Relaxed structures from a DFT study of the reaction SiH2(g) + CH3* → CH2(SiH3)* (insertion in a surface bond) at a surface Si atom on otherwise H-covered 4H-SiC(0001)

They can include metastable forms and reference structures, such as a clean host or a free molecule. Learned potentials proposed many of the starting structures, and made any amorphous part.

A slab (C49H28Si49), relaxed in r2SCAN+rVV10 with the first 36 atoms held:
126
Lattice="10.6518 0 0 -5.3259 9.2247 0 0 0 27.5" pbc="T T F"
H 1.775 0 6
H 7.101 0 6
H -0.888 1.538 6
H 4.438 1.538 6
H 1.775 3.075 6
H 7.101 3.075 6
H -0.888 4.612 6
H 4.438 4.612 6
H -3.551 6.15 6
H 1.775 6.15 6
H -0.888 7.687 6
H 4.438 7.687 6
C 1.775 0 7.08
C 7.101 0 7.08
C -0.888 1.538 7.08
C 4.438 1.538 7.08
C 1.775 3.075 7.08
C 7.101 3.075 7.08
C -0.888 4.612 7.08
C 4.438 4.612 7.08
C -3.551 6.15 7.08
C 1.775 6.15 7.08
C -0.888 7.687 7.08
C 4.438 7.687 7.08
Si 3.551 0 7.707
Si 8.877 0 7.707
Si 0.888 1.538 7.707
Si 6.213 1.538 7.707
Si -1.775 3.075 7.707
Si 3.551 3.075 7.707
Si 0.888 4.612 7.707
Si 6.213 4.612 7.707
Si -1.775 6.15 7.707
Si 3.551 6.15 7.707
Si -4.438 7.687 7.707
Si 0.888 7.687 7.707
C 3.55 0.001 9.589
C 8.877 0 9.588
C 0.888 1.538 9.589
C 6.213 1.538 9.588
C -1.775 3.075 9.588
C 3.55 3.075 9.589
C 0.888 4.612 9.589
C 6.213 4.612 9.588
C 3.55 6.149 9.589
C -1.775 6.15 9.588
C -4.439 7.688 9.588
C 0.887 7.687 9.588
Si 0.001 0.001 10.223
Si 5.326 0 10.221
Si 2.663 1.538 10.224
Si 7.989 1.538 10.221
Si 0.001 3.075 10.224
Si 5.324 3.075 10.222
Si -2.663 4.612 10.222
Si 2.662 4.612 10.224
Si 0.001 6.149 10.223
Si 5.325 6.15 10.221
Si -2.663 7.688 10.221
Si 2.663 7.687 10.221
C 0.001 0.002 12.114
C 5.325 0 12.11
C 2.662 1.539 12.116
C 7.989 1.538 12.11
C 0.001 3.075 12.116
C 5.324 3.075 12.113
C -2.662 4.612 12.11
C 2.662 4.612 12.116
C 0.001 6.149 12.113
C 5.326 6.15 12.11
C -2.663 7.688 12.11
C 2.663 7.687 12.11
Si 3.55 0 12.739
Si 8.876 -0.001 12.737
Si 0.888 1.539 12.747
Si 6.214 1.538 12.737
Si -1.776 3.075 12.739
Si 3.55 3.075 12.746
Si 0.888 4.612 12.746
Si 6.214 4.612 12.736
Si -1.776 6.15 12.737
Si 3.55 6.15 12.739
Si -4.439 7.687 12.737
Si 0.887 7.688 12.737
C 3.551 0 14.624
C 0.888 1.539 14.638
C 6.216 1.538 14.619
C -1.776 3.075 14.625
C 3.549 3.075 14.635
C 0.888 4.611 14.636
C 6.216 4.612 14.618
C -1.777 6.152 14.62
C 3.551 6.151 14.623
C 0.886 7.69 14.62
C 6.212 7.685 14.62
C 3.549 9.223 14.62
Si 7.101 0.001 15.241
Si 4.444 1.534 15.243
Si 9.758 1.534 15.242
Si 7.099 3.075 15.243
Si -0.894 4.616 15.241
Si 4.445 4.616 15.239
Si -3.551 6.149 15.241
Si 1.775 6.157 15.241
Si -0.887 7.687 15.242
Si 4.438 7.688 15.242
Si -3.55 9.217 15.24
Si 1.776 3.076 15.268
H 7.101 0.002 16.731
H 4.468 1.52 16.733
H 9.732 1.52 16.732
H 7.096 3.075 16.733
H -0.918 4.629 16.732
H 4.469 4.631 16.73
H 7.098 6.148 16.731
H 1.778 6.18 16.732
H -0.886 7.684 16.732
H 4.439 7.69 16.732
H -3.549 9.188 16.731
C 1.781 3.071 17.155
H 2.303 2.178 17.505
H 2.288 4.003 17.467
H 0.778 3.082 17.579
H 3.03 5.103 19.067
Si 3.233 3.626 19.406
H 1.848 3.538 20.031

A slab (C49H28Si49), relaxed in r2SCAN+rVV10 with the first 36 atoms held:
126
Lattice="10.6518 0 0 -5.3259 9.2247 0 0 0 27.5" pbc="T T F"
H 1.775 0 6
H 7.101 0 6
H -0.888 1.538 6
H 4.438 1.538 6
H 1.775 3.075 6
H 7.101 3.075 6
H -0.888 4.612 6
H 4.438 4.612 6
H -3.551 6.15 6
H 1.775 6.15 6
H -0.888 7.687 6
H 4.438 7.687 6
C 1.775 0 7.08
C 7.101 0 7.08
C -0.888 1.538 7.08
C 4.438 1.538 7.08
C 1.775 3.075 7.08
C 7.101 3.075 7.08
C -0.888 4.612 7.08
C 4.438 4.612 7.08
C -3.551 6.15 7.08
C 1.775 6.15 7.08
C -0.888 7.687 7.08
C 4.438 7.687 7.08
Si 3.551 0 7.707
Si 8.877 0 7.707
Si 0.888 1.538 7.707
Si 6.213 1.538 7.707
Si -1.775 3.075 7.707
Si 3.551 3.075 7.707
Si 0.888 4.612 7.707
Si 6.213 4.612 7.707
Si -1.775 6.15 7.707
Si 3.551 6.15 7.707
Si -4.438 7.687 7.707
Si 0.888 7.687 7.707
C 3.55 0.001 9.589
C 8.877 0 9.588
C 0.888 1.538 9.589
C 6.213 1.538 9.588
C -1.775 3.075 9.588
C 3.55 3.075 9.589
C 0.888 4.612 9.589
C 6.213 4.612 9.588
C -1.775 6.15 9.588
C 3.55 6.149 9.589
C -4.438 7.687 9.588
C 0.887 7.687 9.588
Si 0 0.001 10.223
Si 5.326 0 10.222
Si 2.663 1.538 10.225
Si 7.989 1.537 10.222
Si 0.001 3.075 10.224
Si 5.325 3.075 10.223
Si -2.663 4.612 10.221
Si 2.663 4.612 10.225
Si 0.001 6.149 10.223
Si 5.326 6.15 10.222
Si -2.663 7.687 10.222
Si 2.663 7.687 10.222
C 0.001 0.001 12.113
C 5.326 0 12.111
C 2.663 1.538 12.116
C 7.989 1.537 12.11
C 0.001 3.075 12.116
C 5.324 3.075 12.114
C -2.663 4.612 12.11
C 2.662 4.611 12.116
C 0.001 6.148 12.113
C 5.325 6.149 12.111
C -2.663 7.688 12.111
C 2.663 7.686 12.111
Si 3.551 0 12.739
Si 8.876 -0.001 12.738
Si 0.888 1.538 12.747
Si 6.214 1.537 12.738
Si -1.776 3.075 12.739
Si 3.549 3.075 12.747
Si 0.888 4.611 12.747
Si 6.214 4.612 12.737
Si 3.55 6.15 12.74
Si -1.776 6.15 12.737
Si -4.439 7.687 12.738
Si 0.887 7.688 12.738
C 3.551 0 14.623
C 0.888 1.538 14.635
C 6.216 1.537 14.62
C -1.776 3.075 14.622
C 3.549 3.075 14.639
C 0.888 4.61 14.636
C 6.216 4.612 14.619
C -1.777 6.152 14.62
C 3.55 6.15 14.625
C 0.886 7.689 14.622
C 6.212 7.685 14.621
C 3.549 9.222 14.62
Si 7.101 0 15.241
Si 4.445 1.533 15.241
Si 9.758 1.534 15.24
Si 7.101 3.075 15.242
Si -0.894 4.616 15.241
Si 4.445 4.616 15.241
Si -3.551 6.149 15.241
Si 1.774 6.155 15.241
Si -0.888 7.687 15.242
Si 4.439 7.688 15.243
Si -3.55 9.218 15.242
Si 1.772 3.073 15.27
H 7.101 0 16.732
H 4.469 1.516 16.732
H 9.732 1.529 16.731
H 7.097 3.076 16.733
H -0.916 4.625 16.732
H 4.472 4.633 16.731
H 7.102 6.147 16.731
H 1.774 6.179 16.733
H -0.89 7.686 16.733
H 4.44 7.691 16.734
H -3.547 9.192 16.733
C 1.79 3.064 17.154
H 2.275 2.163 17.531
H 0.722 3.114 17.489
H 2.297 3.933 17.572
H 0.727 0.959 18.983
Si 0.315 2.378 19.347
H 1.65 2.669 20.013

A slab (C49H28Si49), relaxed in r2SCAN+rVV10 with the first 36 atoms held:
126
Lattice="10.6518 0 0 -5.3259 9.2247 0 0 0 27.5" pbc="T T F"
H 1.775 0 6
H 7.101 0 6
H -0.888 1.538 6
H 4.438 1.538 6
H 1.775 3.075 6
H 7.101 3.075 6
H -0.888 4.612 6
H 4.438 4.612 6
H -3.551 6.15 6
H 1.775 6.15 6
H -0.888 7.687 6
H 4.438 7.687 6
C 1.775 0 7.08
C 7.101 0 7.08
C -0.888 1.538 7.08
C 4.438 1.538 7.08
C 1.775 3.075 7.08
C 7.101 3.075 7.08
C -0.888 4.612 7.08
C 4.438 4.612 7.08
C -3.551 6.15 7.08
C 1.775 6.15 7.08
C -0.888 7.687 7.08
C 4.438 7.687 7.08
Si 3.551 0 7.707
Si 8.877 0 7.707
Si 0.888 1.538 7.707
Si 6.213 1.538 7.707
Si -1.775 3.075 7.707
Si 3.551 3.075 7.707
Si 0.888 4.612 7.707
Si 6.213 4.612 7.707
Si -1.775 6.15 7.707
Si 3.551 6.15 7.707
Si -4.438 7.687 7.707
Si 0.888 7.687 7.707
C 3.55 0.001 9.589
C 8.877 0 9.589
C 0.888 1.538 9.589
C 6.213 1.538 9.589
C -1.775 3.075 9.589
C 3.55 3.075 9.589
C 0.888 4.612 9.589
C 6.213 4.612 9.588
C -1.775 6.15 9.588
C 3.55 6.149 9.589
C -4.439 7.688 9.589
C 0.888 7.687 9.589
Si 0 0.001 10.224
Si 5.326 0 10.222
Si 2.662 1.538 10.224
Si 7.988 1.537 10.222
Si 0.001 3.075 10.224
Si 5.325 3.075 10.223
Si -2.663 4.612 10.221
Si 2.663 4.612 10.224
Si 0.001 6.149 10.223
Si 5.326 6.15 10.221
Si -2.663 7.688 10.221
Si 2.663 7.688 10.222
C 0.001 0.002 12.114
C 5.325 0 12.111
C 2.662 1.538 12.116
C 7.988 1.537 12.111
C 0.001 3.075 12.115
C 5.324 3.075 12.114
C -2.662 4.612 12.11
C 2.662 4.612 12.115
C 0.001 6.149 12.113
C 5.325 6.149 12.11
C -2.663 7.688 12.11
C 2.663 7.688 12.111
Si 3.551 0 12.739
Si 8.876 0 12.739
Si 0.889 1.539 12.747
Si 6.213 1.537 12.739
Si -1.776 3.075 12.738
Si 3.549 3.075 12.746
Si 0.888 4.611 12.746
Si 6.214 4.612 12.736
Si -1.776 6.151 12.736
Si 3.551 6.15 12.738
Si 0.887 7.688 12.738
Si 6.213 7.687 12.736
C 3.551 -0.001 14.624
C 8.876 0 14.624
C 0.889 1.54 14.638
C 6.214 1.537 14.624
C 3.548 3.077 14.636
C 8.875 3.074 14.621
C 0.888 4.61 14.634
C 6.217 4.612 14.619
C -1.777 6.152 14.618
C 3.551 6.151 14.622
C 0.887 7.689 14.621
C 6.212 7.685 14.619
Si 4.44 1.536 15.243
Si 9.76 1.537 15.243
Si 7.101 3.075 15.241
Si -0.896 4.615 15.238
Si 4.445 4.618 15.238
Si -3.55 6.15 15.24
Si 1.776 6.154 15.24
Si -0.887 7.686 15.243
Si 4.439 7.687 15.242
Si -3.551 9.216 15.239
Si 1.775 9.224 15.244
Si 1.775 3.077 15.275
H 4.449 1.526 16.734
H 9.746 1.539 16.735
H 7.101 3.078 16.732
H -0.923 4.623 16.728
H 4.471 4.639 16.729
H -3.551 6.15 16.73
H 1.78 6.168 16.73
H -0.886 7.683 16.734
H 4.441 7.687 16.733
H -3.548 9.18 16.729
H 1.775 9.218 16.735
C 1.795 3.071 17.165
H 2.748 3.451 17.536
H 0.949 3.723 17.503
H 1.632 2.08 17.588
H 2.592 5.221 19.044
Si 1.233 4.608 19.343
H 1.848 3.402 20.034
